Relaxed structures: Bi3InS6

In Bi3InS6, one Bi atom in 9 (site 3 of 3) was replaced by Si, Zn or Sb. All runs used one cell of 30 atoms, in which the atoms and the lattice relaxed.

Bi3InS6 (Cm), relaxed in r2SCAN+rVV10:
{"group": "Cm", "cell": {"a": 6.858, "b": 3.96, "c": 18.681, "beta": 97.01}, "sites": [["Bi", "2a", 0.0022, 0, 0.0074], ["Bi", "2a", 0.0066, 0.5, 0.5197], ["Bi", "2a", 0.1058, 0, 0.3162], ["In", "2a", 0.1045, 0.5, 0.8139], ["S", "2a", 0.1949, 0.5, 0.0857], ["S", "2a", 0.1994, 0, 0.5984], ["S", "2a", 0.3016, 0, 0.9052], ["S", "2a", 0.306, 0.5, 0.4175], ["S", "2a", 0.4128, 0, 0.2371], ["S", "2a", 0.4173, 0.5, 0.752]]}

Si substituting for Bi (site 3 of 3) in Bi3InS6 (Cm), 1 in 9, spin-polarized, relaxed in r2SCAN+rVV10:
30
Lattice="5.9071 -3.4105 0.0179 -0.0121 6.8 -0.0089 -1.9286 1.1135 18.859" pbc="T T T"
S 3.937 -2.273 1.79
S 1.964 1.127 1.773
S -0.007 4.535 1.764
In 1.956 -1.13 3.461
In -0.019 2.272 3.47
In 3.918 2.27 3.479
S -0.011 0.006 4.64
S 3.922 0.003 4.644
S 1.946 3.402 4.635
S 3.772 -2.178 7.704
S 1.99 0.921 7.706
S 0.185 4.616 7.697
Si 1.985 -1.146 7.762
Bi 0.024 2.235 9.393
Bi 3.971 2.251 9.402
S -0.002 0.001 11.048
S 1.989 3.315 11.046
S 4.019 0.009 11.055
Bi 3.957 -2.284 12.981
Bi 2.005 1.087 12.974
Bi 0.049 4.52 12.965
S 0.031 2.241 14.416
S 3.97 2.242 14.425
S 2.013 -1.162 14.499
S 0.038 -0.022 17.259
S 3.98 -0.029 17.268
S 2.003 3.368 17.259
Bi 3.979 -2.297 18.739
Bi 2.004 1.107 18.73
Bi 0.031 4.51 18.721

Si substituting for Bi (site 3 of 3) in Bi3InS6 (Cm), 1 in 9, spin-polarized, relaxed in rVV10:
30
Lattice="6.0239 -3.4779 0.0084 -0.0101 6.9383 -0.0042 -1.9891 1.1484 18.705" pbc="T T T"
S 4.021 -2.321 1.747
S 2.012 1.145 1.735
S 0.004 4.623 1.731
In 2.011 -1.161 3.454
In -0.004 2.311 3.469
In 4.01 2.309 3.473
S -0.003 0.002 4.659
S 4.021 0 4.662
S 2.001 3.456 4.658
S 3.804 -2.196 7.592
S 2.008 0.922 7.591
S 0.195 4.738 7.586
Si 2.005 -1.157 7.778
Bi 0.001 2.303 9.288
Bi 4.019 2.308 9.293
S -0.038 0.022 10.948
S 4.077 0.026 10.948
S 2.006 3.395 10.943
Bi 4.013 -2.317 12.914
Bi 2.016 1.129 12.912
Bi 0.02 4.627 12.908
S 2.025 -1.169 14.434
S 0.008 2.301 14.371
S 4.025 2.304 14.376
S 0.022 -0.012 17.037
S 4.042 -0.018 17.037
S 2.027 3.447 17.033
Bi 4.042 -2.334 18.524
Bi 2.032 1.139 18.52
Bi 0.02 4.609 18.515

Zn substituting for Bi (site 3 of 3) in Bi3InS6 (Cm), 1 in 9, spin-polarized, relaxed in r2SCAN+rVV10:
30
Lattice="5.8843 -3.3973 -0.0027 -0.0042 6.7873 0.0013 -1.9698 1.1373 18.5564" pbc="T T T"
S 3.929 -2.268 1.767
S 1.96 1.13 1.767
S -0.003 4.525 1.768
In 1.956 -1.129 3.44
In -0.007 2.264 3.493
In 3.916 2.264 3.492
S 0.008 -0.004 4.641
S 3.906 -0.006 4.636
S 1.955 3.408 4.638
S 3.899 -2.251 7.554
S 1.953 1.116 7.557
S 0.006 4.538 7.558
Zn 1.955 -1.129 7.96
Bi -0.008 2.266 9.02
Bi 3.914 2.263 9.019
S 0 0 10.891
S 3.915 -0.001 10.889
S 1.955 3.397 10.89
Bi 3.927 -2.267 12.671
Bi 1.958 1.137 12.676
Bi -0.009 4.523 12.677
S 1.966 -1.135 14.203
S -0.005 2.26 14.197
S 3.921 2.264 14.196
S -0.008 0.005 16.935
S 3.911 0.004 16.934
S 1.948 3.398 16.935
Bi 3.913 -2.259 18.409
Bi 1.95 1.137 18.411
Bi -0.013 4.53 18.412

Zn substituting for Bi (site 3 of 3) in Bi3InS6 (Cm), 1 in 9, spin-polarized, relaxed in rVV10:
30
Lattice="6.0043 -3.4666 -0.0072 -0.0082 6.9189 0.0036 -2.0207 1.1667 18.4086" pbc="T T T"
S 4.013 -2.317 1.739
S 2.011 1.146 1.743
S 0.004 4.605 1.747
In 1.989 -1.148 3.448
In -0.015 2.315 3.511
In 3.984 2.308 3.508
S 0.001 -0.001 4.672
S 3.978 -0.007 4.671
S 1.987 3.477 4.675
S 3.961 -2.287 7.428
S 1.983 1.133 7.433
S 0.002 4.636 7.436
Zn 1.987 -1.147 7.864
Bi -0.017 2.316 8.916
Bi 3.982 2.309 8.912
S -0.013 0.008 10.804
S 3.991 0.002 10.797
S 1.986 3.462 10.801
Bi 4.007 -2.313 12.607
Bi 1.991 1.167 12.613
Bi -0.023 4.611 12.617
S 2 -1.155 14.151
S -0.009 2.306 14.155
S 3.994 2.307 14.151
S -0.017 0.01 16.724
S 3.98 0.003 16.72
S 1.979 3.47 16.724
Bi 3.982 -2.299 18.214
Bi 1.978 1.163 18.217
Bi -0.026 4.624 18.221

Sb substituting for Bi (site 3 of 3) in Bi3InS6 (Cm), 1 in 9, relaxed in r2SCAN+rVV10:
30
Lattice="5.9259 -3.4213 0.0021 0.0005 6.8434 -0.001 -1.9702 1.1375 18.5394" pbc="T T T"
S 3.949 -2.28 1.764
S 1.978 1.139 1.762
S 0.004 4.561 1.761
In 0.003 2.28 3.448
In 3.953 2.279 3.449
In 1.98 -1.143 3.47
S -0.003 0.002 4.605
S 3.96 0.003 4.61
S 1.978 3.413 4.609
S 3.86 -2.229 7.471
S 1.977 1.034 7.471
S 0.094 4.614 7.47
Sb 1.976 -1.141 8.82
Bi 0.001 2.281 8.952
Bi 3.952 2.281 8.953
S -0.043 0.025 10.785
S 3.996 0.025 10.785
S 1.976 3.371 10.784
Bi 3.947 -2.279 12.665
Bi 1.976 1.136 12.664
Bi 0.005 4.565 12.663
S 0 2.281 14.128
S 3.951 2.282 14.129
S 1.975 -1.14 14.151
S 0.006 -0.004 16.945
S 3.96 -0.005 16.946
S 1.985 3.417 16.945
Bi 3.959 -2.286 18.403
Bi 1.984 1.136 18.402
Bi 0.008 4.558 18.401

Sb substituting for Bi (site 3 of 3) in Bi3InS6 (Cm), 1 in 9, relaxed in rVV10:
30
Lattice="6.0359 -3.4848 0.0053 0.0013 6.9719 -0.0026 -1.9991 1.1542 18.3647" pbc="T T T"
S 4.023 -2.323 1.744
S 2.012 1.158 1.739
S 0.004 4.651 1.737
In 2.017 -1.165 3.484
In 0.005 2.32 3.461
In 4.031 2.323 3.464
S -0.003 0.002 4.646
S 4.036 0.004 4.648
S 2.016 3.475 4.645
S 3.949 -2.28 7.333
S 2.02 1.062 7.329
S 0.092 4.691 7.326
Sb 2.018 -1.165 8.711
Bi 0.007 2.321 8.82
Bi 4.031 2.321 8.823
S -0.027 0.016 10.684
S 4.063 0.016 10.686
S 2.019 3.445 10.684
Bi 4.027 -2.325 12.592
Bi 2.017 1.158 12.589
Bi 0.007 4.646 12.586
S 2.014 -1.163 14.089
S 0.004 2.322 14.074
S 4.028 2.323 14.076
S 0.016 -0.009 16.707
S 4.041 -0.007 16.709
S 2.028 3.475 16.706
Bi 4.039 -2.332 18.186
Bi 2.027 1.154 18.184
Bi 0.016 4.639 18.181
